Relaxed structures: ScCuOS

The amount of Zn in ScCuOS was varied, by putting it in place of one Cu atom in cells of 32 and 16 atoms. In each cell the atoms and the lattice relaxed.

Zn substituting for Cu in ScCuOS (Pmm2), 12.5% Zn, relaxed in PBE (VASP):
{"group": "Fmm2", "cell": {"a": 8.162, "b": 14.982, "c": 15.855}, "sites": [["Cu", "4a", 0, 0, 0.1476], ["Cu", "4a", 0, 0, 0.39], ["Cu", "4a", 0, 0, 0.6485], ["Cu", "8c", 0, 0.2489, 0.8991], ["Cu", "8c", 0, 0.2492, 0.1451], ["O", "8c", 0, 0.1168, 0.8409], ["O", "8c", 0, 0.1244, 0.0828], ["O", "8c", 0, 0.1254, 0.5848], ["O", "8c", 0, 0.1259, 0.3346], ["S", "8b", 0.25, 0.25, 0.2111], ["S", "8b", 0.25, 0.25, 0.4614], ["S", "8d", 0.2409, 0, 0.4632], ["S", "8d", 0.2497, 0, 0.2126], ["Sc", "16e", 0.2473, 0.1284, 0.3297], ["Sc", "16e", 0.2494, 0.125, 0.5831], ["Zn", "4a", 0, 0, 0.906]]}

Zn substituting for Cu in ScCuOS (Pmm2), 25% Zn, relaxed in PBE (VASP):
16
Lattice="3.7443 -4.0987 3.9629 3.7443 4.0987 3.9629 -3.7443 4.0987 3.9629" pbc="T T T"
Cu 0 0 2.364
S 0 2.039 3.359
Sc 1.925 -2.067 5.245
Sc 1.925 2.067 5.245
O -1.889 4.099 5.264
O 1.889 4.099 5.264
O 1.763 0 5.409
Cu 0 4.099 6.126
Zn 0 0 6.388
Cu 3.744 0 6.369
S 0 2.138 7.316
S 3.744 2.06 7.322
S 0 6.06 7.316
Sc 1.819 2.032 9.208
Sc 1.819 6.165 9.208
O 1.982 4.099 9.371
